Relaxed structures from a DFT study of an adatom of Sn on free-standing monolayer SnS (puckered)

They can include metastable forms and reference structures, such as a clean host or a free molecule. Learned potentials proposed many of the starting structures, and made any amorphous part.

A slab (S50Sn51, charge +1, net moment 1 μB), relaxed in HSE06:
101
Lattice="19.8228 0 0 0 22.1929 0 0 0 19" pbc="T T F"
Sn 19.792 17.637 7.15
Sn 7.962 0.001 7.22
Sn 19.791 0.037 7.175
Sn 4.012 0.131 7.224
Sn 7.957 4.419 7.198
Sn 11.893 4.413 7.217
Sn 15.839 4.435 7.208
Sn 0.004 4.487 7.21
Sn 4.003 4.473 7.167
Sn 11.891 8.845 7.207
Sn 3.985 8.857 7.185
Sn 7.947 8.858 7.198
Sn 15.838 8.857 7.199
Sn 19.82 8.858 7.183
Sn 19.818 13.249 7.188
Sn 3.974 13.266 7.203
Sn 7.928 13.301 7.23
Sn 11.88 13.316 7.231
Sn 15.839 13.281 7.206
Sn 3.95 17.741 7.238
Sn 15.846 17.732 7.247
Sn 11.914 22.174 7.245
Sn 15.857 0.041 7.279
Sn 7.914 17.803 7.271
Sn 11.886 17.765 7.251
S 1.937 20.525 7.509
S 5.957 2.686 7.589
S 9.918 2.666 7.618
S 13.877 2.684 7.631
S 17.848 2.722 7.641
S 2.007 2.765 7.577
S 1.991 7.122 7.573
S 5.968 7.123 7.588
S 9.917 7.109 7.597
S 13.869 7.104 7.604
S 17.826 7.128 7.585
S 1.991 11.532 7.584
S 5.962 11.548 7.603
S 17.828 11.538 7.586
S 9.902 11.578 7.619
S 13.848 11.568 7.61
S 1.989 15.98 7.598
S 13.877 16.013 7.622
S 17.826 15.955 7.599
S 9.884 16.058 7.643
S 9.925 20.44 7.64
S 5.919 20.507 7.611
S 17.884 20.506 7.639
S 5.91 16.061 7.666
S 13.914 20.457 7.659
S 3.955 0.543 9.745
S 0.025 0.704 9.726
S 0.006 4.949 9.736
S 3.98 4.927 9.702
S 7.935 4.899 9.722
S 11.888 4.9 9.743
S 15.866 4.911 9.736
S -0.001 9.32 9.711
S 3.974 9.323 9.714
S 7.938 9.328 9.729
S 11.888 9.328 9.735
S 15.843 9.337 9.725
S 0 13.727 9.718
S 3.963 13.741 9.733
S 15.851 13.756 9.737
S 19.817 18.165 9.687
S 7.927 0.464 9.751
S 11.897 0.468 9.771
S 15.874 0.531 9.806
S 7.912 13.797 9.76
S 11.877 13.809 9.757
S 11.907 18.23 9.781
S 15.885 18.2 9.78
S 3.885 18.322 9.798
S 7.887 18.302 9.793
Sn 1.908 19.833 9.879
Sn 5.979 2.246 10.123
Sn 9.92 2.209 10.146
Sn 2.091 2.419 10.127
Sn 9.91 6.641 10.125
Sn 13.855 6.647 10.13
Sn 2.002 6.69 10.104
Sn 5.977 6.657 10.114
Sn 17.839 6.69 10.114
Sn 1.987 11.052 10.112
Sn 5.954 11.055 10.127
Sn 9.912 11.062 10.14
Sn 13.863 11.07 10.132
Sn 17.834 11.059 10.113
Sn 1.969 15.443 10.123
Sn 13.878 15.521 10.147
Sn 17.832 15.454 10.126
Sn 17.854 19.955 10.148
Sn 5.97 20.113 10.14
Sn 13.843 2.227 10.164
Sn 17.714 2.412 10.171
Sn 5.933 15.478 10.171
Sn 9.905 15.541 10.159
Sn 13.892 19.948 10.176
Sn 9.925 19.982 10.171
Sn 0.711 21.602 11.85

A slab (S50Sn51), relaxed in HSE06:
101
Lattice="19.8228 0 0 0 22.1929 0 0 0 19" pbc="T T F"
S 17.765 3.164 7.407
Sn 0.109 4.552 7.618
Sn 15.753 4.848 7.64
Sn 15.764 21.929 7.634
Sn 11.785 4.647 7.85
Sn 15.775 8.997 7.817
Sn 11.856 0.041 7.883
Sn 7.823 4.457 7.933
Sn 0.067 9.063 7.881
Sn 3.817 4.319 8.008
Sn 3.944 8.95 8.011
Sn 7.79 8.999 8.038
Sn 11.759 9.019 7.99
Sn 11.846 13.176 8.032
Sn 15.829 13.343 7.999
Sn 0.002 13.43 8.026
Sn 11.875 17.663 8.028
Sn 15.804 17.675 7.979
Sn 7.917 22.19 8.01
S 13.823 3.001 8.062
S 17.874 7.343 8.081
Sn 7.864 13.39 8.115
Sn 3.92 13.481 8.104
Sn 8.003 17.55 8.087
Sn 3.949 17.794 8.116
Sn 19.766 17.824 8.077
Sn 3.975 21.943 8.061
Sn 19.737 22.044 8.159
S 9.872 2.795 8.272
S 13.917 7.184 8.308
S 17.855 11.655 8.336
S 17.709 20.303 8.335
S 13.777 20.376 8.253
S 1.806 2.582 8.364
S 5.864 2.682 8.353
S 1.965 7.244 8.36
S 5.858 7.169 8.38
S 9.756 7.283 8.357
S 13.895 11.537 8.393
S 1.976 11.696 8.44
S 13.832 15.934 8.403
S 17.81 16.011 8.423
S 9.93 20.505 8.358
S 10.055 11.299 8.453
S 5.838 11.713 8.487
S 6.278 15.625 8.511
S 9.985 15.887 8.528
S 1.92 16.112 8.499
S 2.36 19.908 8.548
S 6.034 20.378 8.472
Sn 18.048 1.808 9.497
S 15.843 0.668 10.02
S 16.08 4.999 10.234
S 19.713 5.088 10.176
S 11.979 0.653 10.358
S 11.819 5.095 10.397
S 15.915 9.374 10.37
S 19.804 9.433 10.429
S 7.962 0.555 10.511
Sn 13.932 2.465 10.548
S 3.85 4.905 10.511
S 7.85 4.922 10.457
S 12.031 9.144 10.545
S 3.887 9.384 10.548
S 15.845 13.771 10.53
S 15.755 18.169 10.492
S 11.916 18.266 10.533
S 3.987 0.439 10.551
Sn 17.801 7.042 10.606
S 7.783 9.441 10.581
S 11.957 13.651 10.568
S 19.78 13.845 10.561
S 3.883 13.922 10.649
S 4.378 17.774 10.639
S 8.083 18.207 10.587
S 19.677 18.288 10.618
S 8.179 13.427 10.657
S 0.406 21.96 10.714
Sn 9.942 2.326 10.791
Sn 13.695 6.949 10.825
Sn 17.834 11.173 10.847
Sn 13.863 19.99 10.8
Sn 1.911 1.959 10.878
Sn 5.943 2.229 10.88
Sn 5.859 6.631 10.878
Sn 1.965 6.72 10.861
Sn 9.787 6.725 10.857
Sn 13.864 11.016 10.906
Sn 1.951 11.154 10.935
Sn 13.863 15.474 10.928
Sn 17.788 15.554 10.947
Sn 9.969 20.024 10.883
Sn 17.685 19.976 10.895
Sn 5.839 11.16 10.997
Sn 9.77 11.181 10.975
Sn 9.963 15.307 11.04
Sn 1.906 15.62 11.016
Sn 5.911 15.607 11.036
Sn 6.044 19.794 10.988
Sn 1.961 19.902 11.075
Sn 17.944 3.789 11.593

A slab (S50Sn51, charge -1, net moment 1 μB), relaxed in r2SCAN+rVV10:
101
Lattice="19.7938 0 0 0 21.7673 0 0 0 19" pbc="T T F"
Sn 11.867 13.022 6.948
Sn 3.971 8.699 7.016
Sn 7.923 8.692 6.955
Sn 11.869 8.691 6.955
Sn 15.824 8.7 7.015
Sn 7.926 13.025 6.951
Sn 0.001 8.722 7.053
Sn 3.945 13.109 7.08
Sn 15.848 13.106 7.079
Sn 3.986 4.337 7.166
Sn 7.909 4.266 7.176
Sn 11.885 4.269 7.175
Sn 15.81 4.337 7.165
Sn 0.001 4.372 7.212
Sn 0.001 13.14 7.156
Sn 7.921 17.451 7.23
Sn 11.874 17.45 7.229
S 9.895 11.224 7.318
S 9.895 6.966 7.42
S 5.908 11.345 7.394
S 13.884 11.341 7.392
Sn 3.987 17.4 7.36
Sn 15.805 17.392 7.357
Sn 11.938 21.749 7.407
Sn 7.86 21.75 7.406
S 1.98 6.988 7.503
S 5.934 6.965 7.466
S 13.86 6.965 7.465
S 17.816 6.989 7.502
S 1.971 11.363 7.488
S 17.825 11.363 7.487
S 6.003 15.629 7.518
S 13.788 15.624 7.516
S 9.898 15.726 7.534
Sn 0.001 21.63 7.492
Sn 19.79 17.516 7.572
Sn 3.841 21.745 7.607
Sn 15.953 21.748 7.604
S 5.922 2.574 7.729
S 9.898 2.555 7.686
S 13.871 2.577 7.728
S 2.003 2.692 7.735
S 17.793 2.692 7.735
S 1.95 15.712 7.747
S 17.841 15.703 7.745
S 9.898 20.053 7.783
S 5.857 20.04 7.904
S 13.941 20.039 7.903
S 1.89 20.043 8.309
S 17.903 20.049 8.309
S 3.977 9.185 9.526
S 7.91 9.174 9.46
S 11.882 9.172 9.46
S 15.818 9.185 9.525
S 7.967 13.365 9.464
S 11.826 13.361 9.46
S 7.938 4.888 9.65
S 11.855 4.891 9.649
S 0.001 9.182 9.574
S 3.997 13.457 9.616
S 15.795 13.451 9.614
S 3.987 4.918 9.664
S 15.808 4.918 9.663
S 0.001 4.952 9.71
S 0.001 13.435 9.704
S 0.001 0.953 9.842
S 7.948 17.775 9.789
S 11.85 17.776 9.788
S 7.918 0.474 9.918
S 11.879 0.473 9.918
Sn 5.972 10.931 9.937
Sn 13.821 10.931 9.936
Sn 9.897 10.957 9.878
S 4.16 17.487 9.879
S 15.633 17.477 9.875
Sn 5.987 6.662 10.015
Sn 9.896 6.655 9.978
Sn 13.808 6.663 10.015
Sn 1.998 10.912 10.008
Sn 17.796 10.912 10.007
Sn 9.899 15.057 10.024
S 3.94 0.609 10.076
S 15.854 0.613 10.074
Sn 2.006 6.68 10.051
Sn 17.789 6.68 10.051
Sn 5.938 15.243 10.07
Sn 13.856 15.24 10.069
Sn 9.898 2.212 10.238
Sn 2.011 15.14 10.24
Sn 17.78 15.137 10.24
S 19.785 17.574 10.174
Sn 5.979 2.267 10.29
Sn 13.815 2.27 10.29
Sn 2.1 2.535 10.315
Sn 17.695 2.537 10.314
Sn 9.899 19.513 10.274
Sn 5.911 19.367 10.371
Sn 13.892 19.364 10.369
Sn 1.79 19.424 10.801
Sn 17.994 19.436 10.804
Sn 0.004 21.482 12.052

A slab (S50Sn51, charge -1, net moment 1 μB), relaxed in r2SCAN+rVV10:
101
Lattice="19.7938 0 0 0 21.7673 0 0 0 19" pbc="T T F"
Sn 15.652 4.646 7.236
S 17.587 2.98 7.521
Sn 0.001 4.472 7.541
Sn 0.062 8.804 7.5
Sn 11.78 8.849 7.496
Sn 15.829 8.814 7.474
Sn 11.843 13.002 7.516
Sn 15.76 21.595 7.479
Sn 11.831 -0.002 7.573
Sn 7.864 4.377 7.619
Sn 11.832 4.485 7.557
Sn 3.942 8.75 7.596
Sn 7.829 8.771 7.567
Sn 7.858 13.143 7.56
Sn 15.844 13.113 7.556
Sn 0.018 13.168 7.608
Sn 3.934 13.198 7.618
Sn 7.935 17.291 7.596
Sn 11.861 17.378 7.567
Sn 15.83 17.405 7.631
Sn 7.889 0.014 7.652
Sn 3.837 4.248 7.718
Sn 3.904 17.539 7.704
Sn 19.762 17.561 7.752
Sn 3.922 21.646 7.784
S 13.857 2.814 7.895
S 17.873 7.102 7.856
S 13.885 11.341 7.948
S 9.906 2.685 8.01
S 1.982 7.026 8.016
S 5.879 6.977 8.011
S 9.814 7.077 7.971
S 13.834 7.132 7.953
S 9.95 11.23 7.961
S 1.979 11.426 8.034
S 5.861 11.434 8.013
S 17.844 11.408 7.975
S 6.135 15.444 8.026
S 9.936 15.609 8.026
S 13.848 15.668 7.998
S 13.779 19.943 7.957
S 9.879 20.043 7.988
S 5.907 2.616 8.093
S 17.82 15.721 8.089
S 1.93 15.809 8.127
S 5.981 20.02 8.141
S 1.846 2.545 8.226
S 17.748 20.01 8.202
Sn 19.646 0.153 8.262
S 2.234 19.695 8.297
Sn 17.829 1.975 9.84
S 15.812 5.18 9.811
S 15.706 0.428 9.947
S 0.002 9.223 10.04
S 11.906 9.151 10.034
S 15.866 9.219 10.009
S 11.911 13.432 10.05
S 11.881 0.422 10.087
S 7.9 4.851 10.131
S 19.697 4.871 10.067
S 11.863 4.976 10.08
S 3.935 9.206 10.118
S 7.838 9.234 10.089
S 8.069 13.306 10.096
S 15.823 13.503 10.09
S 19.788 13.556 10.146
S 8.026 17.798 10.119
S 11.868 17.843 10.093
S 7.971 0.488 10.173
S 3.912 4.807 10.211
S 3.923 13.593 10.16
S 4.304 17.487 10.212
S 15.753 17.794 10.164
S 4.034 0.433 10.3
S 19.698 17.892 10.314
Sn 13.902 2.289 10.409
Sn 17.858 6.755 10.433
Sn 9.96 2.207 10.529
Sn 1.914 6.536 10.54
Sn 5.895 6.568 10.54
Sn 9.849 6.647 10.502
Sn 13.73 6.836 10.498
Sn 1.975 10.942 10.545
Sn 13.841 10.907 10.479
Sn 17.823 10.948 10.497
Sn 5.891 10.973 10.541
Sn 9.818 10.988 10.499
Sn 9.911 15.111 10.549
Sn 13.837 15.212 10.525
Sn 9.939 19.61 10.521
Sn 13.81 19.585 10.508
Sn 5.988 2.198 10.622
Sn 17.789 15.247 10.601
Sn 1.965 15.301 10.637
Sn 5.943 15.303 10.571
Sn 6.027 19.419 10.644
Sn 17.69 19.55 10.721
Sn 2.007 2.026 10.765
Sn 2.005 19.523 10.845
S 0.447 21.607 10.755
Sn 16.454 3.685 11.764

A slab (S50Sn51, charge -1, net moment 1 μB), relaxed in r2SCAN+rVV10:
101
Lattice="19.7938 0 0 0 21.7673 0 0 0 19" pbc="T T F"
Sn 7.927 13.03 6.929
Sn 11.903 13.018 6.888
Sn 15.838 13.021 6.92
Sn 11.892 17.368 6.902
Sn 15.837 17.406 6.94
Sn 3.946 13.059 6.99
Sn 19.781 13.054 6.986
Sn 7.934 17.404 6.955
Sn 11.873 8.614 7.102
Sn 15.868 8.599 7.126
Sn 3.939 8.694 7.142
Sn 7.916 8.667 7.085
Sn 19.773 8.662 7.135
Sn 0 17.485 7.081
Sn 3.953 17.471 7.084
Sn 11.886 0.036 7.162
Sn 15.85 0.054 7.246
Sn 7.942 21.74 7.234
Sn 0.033 0.073 7.32
Sn 11.833 4.338 7.302
Sn 15.88 4.336 7.343
S 9.922 15.626 7.304
S 13.868 15.623 7.294
Sn 4.031 0.014 7.375
Sn 7.824 4.324 7.426
S 5.926 11.328 7.424
S 9.903 11.309 7.375
S 13.881 11.275 7.367
S 17.817 11.318 7.432
S 1.969 15.717 7.447
S 5.919 15.705 7.393
S 17.837 15.705 7.38
Sn 3.886 4.256 7.488
S 1.969 11.331 7.455
S 9.94 20.006 7.461
S 13.863 20.073 7.498
Sn 0.129 4.247 7.591
S 9.87 6.924 7.623
S 13.865 6.902 7.617
S 5.934 7 7.636
S 5.991 19.946 7.581
S 1.982 20.085 7.647
S 17.805 20.058 7.572
S 13.845 2.634 7.73
S 17.852 6.885 7.674
S 1.952 7.016 7.694
S 9.837 2.619 7.761
S 17.869 2.608 7.841
S 5.856 2.61 8.037
S 2.063 2.48 8.273
S 7.934 13.522 9.439
S 11.901 13.486 9.393
S 15.833 13.52 9.428
S 11.895 17.747 9.426
S 3.964 13.531 9.506
S 19.776 13.53 9.501
S 8.008 17.717 9.48
S 15.782 17.741 9.456
S 11.885 9.213 9.58
S 15.831 9.202 9.603
S 3.962 9.272 9.639
S 7.94 9.255 9.575
S 19.762 9.258 9.629
S 3.963 17.795 9.633
S 19.77 17.815 9.623
S 11.863 0.356 9.717
S 8.014 0.197 9.765
S 15.749 0.364 9.807
S 11.854 4.833 9.815
Sn 13.856 15.261 9.845
S 4.17 0.001 9.936
S 19.461 0.104 9.881
S 15.834 4.821 9.86
S 7.882 4.895 9.912
S 3.95 5.121 9.905
Sn 9.928 10.989 9.929
Sn 13.857 10.965 9.922
Sn 5.966 15.257 9.92
Sn 9.933 15.254 9.852
Sn 17.786 15.27 9.913
S 0.025 4.899 10.045
Sn 1.957 10.998 10
Sn 5.964 11.003 9.973
Sn 17.776 10.981 9.983
Sn 1.97 15.256 9.964
Sn 9.905 19.506 9.984
Sn 13.847 19.451 9.99
Sn 6.008 19.477 10.113
Sn 17.786 19.537 10.116
Sn 9.85 2.003 10.244
Sn 13.794 2.099 10.229
Sn 9.886 6.595 10.181
Sn 13.841 6.561 10.168
Sn 17.808 6.596 10.235
Sn 5.969 6.764 10.2
Sn 1.995 19.536 10.151
Sn 1.948 6.769 10.259
Sn 17.735 2.078 10.365
Sn 5.848 2.024 10.525
Sn 2.824 2.205 10.713
Sn 0.627 0.902 12.112

A slab (S50Sn51, charge -1, net moment 1 μB), relaxed in HSE06:
101
Lattice="19.8228 0 0 0 22.1929 0 0 0 19" pbc="T T F"
Sn 15.699 4.727 7.264
S 17.636 3.045 7.504
Sn 0.073 8.949 7.532
Sn 15.868 8.942 7.501
Sn 11.799 9.007 7.533
Sn 11.872 13.195 7.535
Sn 15.75 21.98 7.461
Sn 7.869 4.433 7.64
Sn 0.03 4.517 7.584
Sn 11.833 4.576 7.576
Sn 3.947 8.892 7.616
Sn 7.821 8.938 7.594
Sn 15.868 13.329 7.582
Sn 0.013 13.404 7.634
Sn 7.858 13.405 7.598
Sn 3.914 13.46 7.648
Sn 7.965 17.564 7.616
Sn 11.881 17.68 7.593
Sn 11.838 22.165 7.591
Sn 15.843 17.732 7.655
Sn 3.884 17.895 7.733
Sn 7.902 22.183 7.674
Sn 3.831 4.288 7.751
Sn 19.756 17.905 7.775
Sn 3.944 22.017 7.806
S 13.866 2.922 7.875
S 9.806 7.248 7.947
S 17.922 7.234 7.854
S 13.878 7.253 7.923
S 9.998 11.412 7.925
S 13.925 11.538 7.922
S 13.775 20.326 7.921
S 9.916 2.755 7.992
S 5.882 7.127 7.998
S 1.989 7.166 7.997
S 17.874 11.634 7.952
S 1.972 11.668 8.015
S 5.844 11.704 7.985
S 6.184 15.698 7.997
S 9.971 15.889 8.007
S 13.874 15.981 7.971
S 9.889 20.443 7.956
S 5.909 2.666 8.072
S 17.832 16.046 8.062
S 1.901 16.168 8.099
S 6.008 20.402 8.119
S 1.849 2.573 8.235
S 17.748 20.431 8.17
Sn 19.643 0.15 8.268
S 2.268 20.045 8.267
Sn 17.812 1.974 9.788
S 15.864 5.259 9.829
S 15.69 0.463 9.908
S 15.908 9.381 10.027
S 11.892 0.44 10.092
S 7.9 4.956 10.141
S 19.746 4.971 10.094
S 11.858 5.111 10.088
S 11.954 9.293 10.064
S 0.008 9.407 10.063
S 3.934 9.403 10.125
S 7.828 9.457 10.105
S 8.119 13.516 10.127
S 11.951 13.669 10.062
S 15.849 13.767 10.107
S 8.059 18.131 10.128
S 11.882 18.196 10.109
S 7.986 0.504 10.186
S 3.916 4.906 10.228
S 19.804 13.84 10.162
S 3.899 13.908 10.182
S 4.342 17.801 10.231
S 15.759 18.154 10.179
S 4.062 0.422 10.312
S 19.688 18.285 10.329
Sn 13.909 2.334 10.373
Sn 17.899 6.852 10.411
Sn 13.871 11.067 10.446
Sn 9.978 2.222 10.498
Sn 1.929 6.648 10.515
Sn 5.896 6.665 10.515
Sn 9.839 6.771 10.467
Sn 13.737 6.968 10.455
Sn 1.975 11.136 10.514
Sn 17.853 11.131 10.464
Sn 5.881 11.189 10.502
Sn 9.822 11.202 10.454
Sn 9.943 15.34 10.52
Sn 13.859 15.468 10.486
Sn 5.936 15.604 10.531
Sn 13.817 19.946 10.467
Sn 9.953 19.963 10.48
Sn 6.001 2.209 10.592
Sn 17.803 15.53 10.564
Sn 1.937 15.609 10.599
Sn 6.057 19.747 10.611
Sn 17.676 19.934 10.684
S 0.466 22.005 10.743
Sn 2.021 1.99 10.76
Sn 1.982 19.896 10.807
Sn 16.498 3.698 11.736

A slab (S50Sn51, charge -2), relaxed in r2SCAN+rVV10:
101
Lattice="19.7938 0 0 0 21.7673 0 0 0 19" pbc="T T F"
Sn 15.712 4.777 7.257
Sn 0.125 8.808 7.443
Sn 11.751 8.91 7.406
Sn 15.862 8.883 7.38
Sn 11.81 13.074 7.365
Sn 7.803 13.185 7.403
Sn 15.856 13.159 7.407
Sn 7.842 17.289 7.433
Sn 7.801 8.767 7.523
Sn 0.049 13.168 7.457
Sn 3.909 13.211 7.453
Sn 11.819 17.417 7.511
Sn 15.834 17.42 7.547
Sn 11.808 4.55 7.558
Sn 3.974 8.674 7.576
Sn 3.841 17.629 7.612
Sn 15.61 21.646 7.588
S 17.536 3.008 7.682
Sn 19.784 4.451 7.696
Sn 19.717 17.633 7.686
Sn 7.889 0.024 7.78
S 9.898 11.317 7.822
S 13.876 11.407 7.794
S 17.859 11.436 7.829
Sn 11.768 21.597 7.767
Sn 3.903 21.711 7.841
S 13.878 3.022 7.917
Sn 3.906 4.235 7.884
Sn 8.015 4.27 7.871
S 13.828 7.247 7.874
S 17.904 7.165 7.859
S 1.984 11.397 7.904
S 5.827 11.46 7.882
S 5.997 15.457 7.85
S 9.881 15.619 7.871
S 13.849 15.691 7.872
S 5.924 6.922 8.047
S 2 6.984 8.042
S 9.801 7.149 7.984
S 17.846 15.717 7.956
S 1.866 15.888 7.991
S 13.783 19.8 7.993
S 9.785 19.892 7.983
S 5.939 20.031 8.089
S 5.988 2.605 8.296
S 10.128 2.641 8.31
S 2.153 19.81 8.266
S 17.65 20.136 8.251
Sn 19.511 0.298 8.449
S 1.865 2.569 8.395
S 15.834 5.401 9.802
S 11.884 9.305 9.921
S 15.868 9.341 9.894
S 7.997 13.386 9.929
S 11.878 13.493 9.888
S 15.828 13.526 9.936
S 7.897 17.647 9.942
S 15.41 0.477 10.044
Sn 17.556 2.003 10.027
S 0.024 9.293 9.957
S 7.823 9.337 10.016
S 0.008 13.552 9.983
S 3.863 13.617 9.98
S 11.907 5.195 10.063
S 3.953 9.245 10.063
S 4.206 17.525 10.106
S 11.823 17.742 10.052
S 15.8 17.679 10.085
S 19.675 4.94 10.195
S 8.021 0.325 10.284
S 7.985 4.92 10.325
Sn 13.837 11.055 10.336
S 19.652 17.934 10.251
S 11.741 21.573 10.293
S 4.056 0.378 10.381
Sn 13.716 2.533 10.401
S 3.944 4.862 10.35
Sn 17.896 6.904 10.441
Sn 13.762 7.054 10.438
Sn 2.002 11.018 10.431
Sn 17.849 11.049 10.365
Sn 5.872 11.068 10.425
Sn 9.795 11.115 10.368
Sn 9.851 15.201 10.404
Sn 13.822 15.248 10.398
Sn 5.907 15.372 10.41
Sn 9.867 6.798 10.532
Sn 1.952 15.327 10.492
Sn 17.793 15.26 10.467
Sn 13.773 19.479 10.548
Sn 1.936 6.593 10.585
Sn 5.946 6.612 10.597
Sn 6.041 19.394 10.576
Sn 9.869 19.586 10.565
Sn 17.612 19.503 10.721
Sn 6.138 2.014 10.789
Sn 10.682 2.158 10.775
Sn 1.98 19.553 10.809
Sn 2.067 1.994 10.913
S 0.428 21.657 10.891
Sn 16.001 3.796 11.743

A slab (S50Sn51, charge -2), relaxed in r2SCAN+rVV10:
101
Lattice="19.7938 0 0 0 21.7673 0 0 0 19" pbc="T T F"
Sn 17.434 19.135 6.818
Sn 19.405 17.107 7.862
Sn 15.025 18.197 8.073
Sn 12.193 17.121 8.212
Sn 3.914 17.055 8.484
Sn 7.986 17.111 8.55
Sn 3.997 0.143 8.6
Sn 7.874 0.129 8.634
Sn 11.761 0.311 8.622
Sn 0.122 0.382 8.569
Sn 15.843 0.542 8.632
Sn 15.8 12.928 8.7
Sn 19.724 13.114 8.736
S 17.841 15.176 8.739
S 1.962 20.244 8.729
Sn 11.853 13.011 8.849
S 9.901 20.211 8.84
S 13.669 15.098 8.9
S 5.932 20.113 8.883
S 17.795 20.526 8.929
Sn 0.043 4.6 8.984
Sn 3.992 4.578 9.032
Sn 11.839 4.585 9.025
Sn 15.834 4.612 8.989
Sn 7.921 12.878 9.034
Sn 3.929 12.955 8.977
S 13.94 20.457 8.974
Sn 7.895 4.567 9.061
Sn 0.031 8.822 9.083
Sn 11.83 8.798 9.144
Sn 15.82 8.792 9.062
S 2.181 15.21 9.075
S 9.813 15.357 9.131
S 5.964 15.505 9.146
Sn 3.98 8.838 9.191
Sn 7.896 8.811 9.231
S 1.995 2.795 9.299
S 5.938 2.785 9.336
S 9.89 2.766 9.319
S 13.853 2.83 9.321
S 17.829 2.857 9.303
S 17.827 11.248 9.341
S 13.794 11.21 9.412
S 13.837 7.041 9.547
S 17.821 7.053 9.506
S 2.04 11.197 9.508
S 1.99 7.05 9.575
S 5.93 6.99 9.649
S 9.895 7.003 9.634
S 9.81 11.136 9.627
S 5.978 11.122 9.686
S 19.651 17.826 10.345
S 15.759 17.912 10.514
S 12.004 17.884 10.666
S 3.87 17.865 10.899
S 7.96 17.884 10.977
S 19.791 0.481 11.138
S 3.933 0.372 11.168
S 7.909 0.378 11.2
S 11.901 0.451 11.173
S 15.863 0.558 11.217
S 15.837 13.517 11.19
Sn 1.784 19.484 11.158
S 19.785 13.521 11.28
Sn 17.813 15.342 11.275
Sn 17.786 19.391 11.254
Sn 10.001 19.537 11.304
S 11.819 13.442 11.402
Sn 13.821 15.239 11.431
Sn 5.895 19.556 11.373
Sn 13.893 19.551 11.412
S 0 4.826 11.537
S 15.844 4.828 11.544
S 4.02 13.469 11.519
S 7.882 13.512 11.534
S 7.929 4.749 11.626
S 3.93 4.771 11.594
S 11.893 4.785 11.581
S 15.844 9.209 11.584
S 19.767 9.203 11.616
Sn 1.999 15.233 11.589
S 11.897 9.162 11.692
Sn 5.931 15.276 11.719
Sn 9.888 15.252 11.659
Sn 1.989 2.112 11.758
Sn 5.912 2.057 11.774
Sn 9.879 2.095 11.776
Sn 13.857 2.189 11.793
Sn 17.856 2.2 11.779
S 7.926 9.021 11.806
S 3.94 9.1 11.759
Sn 13.859 10.967 11.944
Sn 17.81 11.012 11.883
Sn 13.852 6.537 12.044
Sn 17.829 6.568 12.008
Sn 1.977 10.921 12.016
Sn 1.99 6.532 12.067
Sn 5.932 6.478 12.127
Sn 9.886 6.493 12.12
Sn 9.882 10.843 12.13
Sn 5.947 10.807 12.182

A slab (S50Sn51, charge +2), relaxed in HSE06:
101
Lattice="19.8228 0 0 0 22.1929 0 0 0 19" pbc="T T F"
Sn 0.007 17.469 7.189
Sn 0.006 0.144 7.306
Sn 0.005 4.548 7.424
Sn 4.021 4.48 7.41
Sn 15.812 4.48 7.409
Sn 0.006 8.847 7.399
Sn 4.014 8.846 7.431
Sn 15.821 8.846 7.431
Sn 0.007 13.176 7.379
Sn 4.009 13.229 7.426
Sn 15.827 13.23 7.427
Sn 7.955 0.008 7.473
Sn 11.877 0.007 7.474
Sn 4.032 0.162 7.475
Sn 15.802 0.161 7.473
Sn 7.955 4.407 7.482
Sn 11.88 4.408 7.48
Sn 7.962 8.825 7.47
Sn 11.871 8.825 7.471
Sn 7.948 13.313 7.508
Sn 11.889 13.314 7.508
Sn 3.961 17.742 7.466
Sn 15.876 17.747 7.47
Sn 7.931 17.825 7.54
Sn 11.904 17.826 7.54
S 1.922 20.58 7.68
S 17.912 20.582 7.684
S 1.999 2.783 7.825
S 17.835 2.782 7.822
S 2.011 7.118 7.813
S 17.823 7.118 7.813
S 2.013 11.495 7.811
S 17.822 11.496 7.812
S 2.029 15.909 7.781
S 17.807 15.911 7.781
S 9.917 2.649 7.9
S 5.948 2.671 7.876
S 13.884 2.672 7.875
S 5.986 7.095 7.867
S 9.916 7.061 7.886
S 13.849 7.094 7.867
S 6.005 11.533 7.877
S 13.831 11.534 7.877
S 9.919 11.6 7.919
S 5.908 16.086 7.935
S 9.918 16.099 7.934
S 13.93 16.091 7.937
S 9.916 20.45 7.915
S 5.912 20.515 7.87
S 13.922 20.514 7.868
S 0.009 18.076 9.718
S 0.006 0.782 9.874
S 15.863 4.916 9.95
S 0.006 9.296 9.933
S 0.007 13.681 9.911
S 3.91 0.534 10.012
S 7.914 0.458 10.018
S 11.919 0.457 10.018
S 15.922 0.536 10.01
S 3.971 4.916 9.95
S 7.933 4.862 10.016
S 11.9 4.864 10.014
S 0.005 4.96 9.959
S 3.991 9.309 9.965
S 7.954 9.302 10.006
S 11.88 9.301 10.007
S 15.844 9.31 9.965
S 3.974 13.715 9.962
S 15.862 13.717 9.963
S 7.925 13.837 10.041
S 11.912 13.839 10.041
S 3.825 18.371 10.035
S 16.013 18.374 10.039
Sn 1.849 19.841 10.023
Sn 17.992 19.839 10.025
S 7.88 18.319 10.066
S 11.953 18.321 10.066
Sn 1.999 6.709 10.349
Sn 17.835 6.709 10.349
Sn 1.98 15.391 10.323
Sn 17.857 15.393 10.322
Sn 5.969 2.231 10.411
Sn 9.917 2.201 10.429
Sn 13.865 2.232 10.411
Sn 2.135 2.507 10.357
Sn 17.698 2.507 10.354
Sn 5.986 6.638 10.398
Sn 9.916 6.606 10.418
Sn 13.847 6.638 10.398
Sn 1.998 11.03 10.35
Sn 5.971 11.037 10.402
Sn 9.917 11.035 10.437
Sn 13.864 11.036 10.402
Sn 17.838 11.031 10.351
Sn 5.927 15.482 10.441
Sn 13.91 15.485 10.442
Sn 9.918 15.577 10.448
Sn 5.969 20.139 10.402
Sn 13.864 20.142 10.402
Sn 9.916 20.008 10.457
Sn 0.009 21.374 11.811
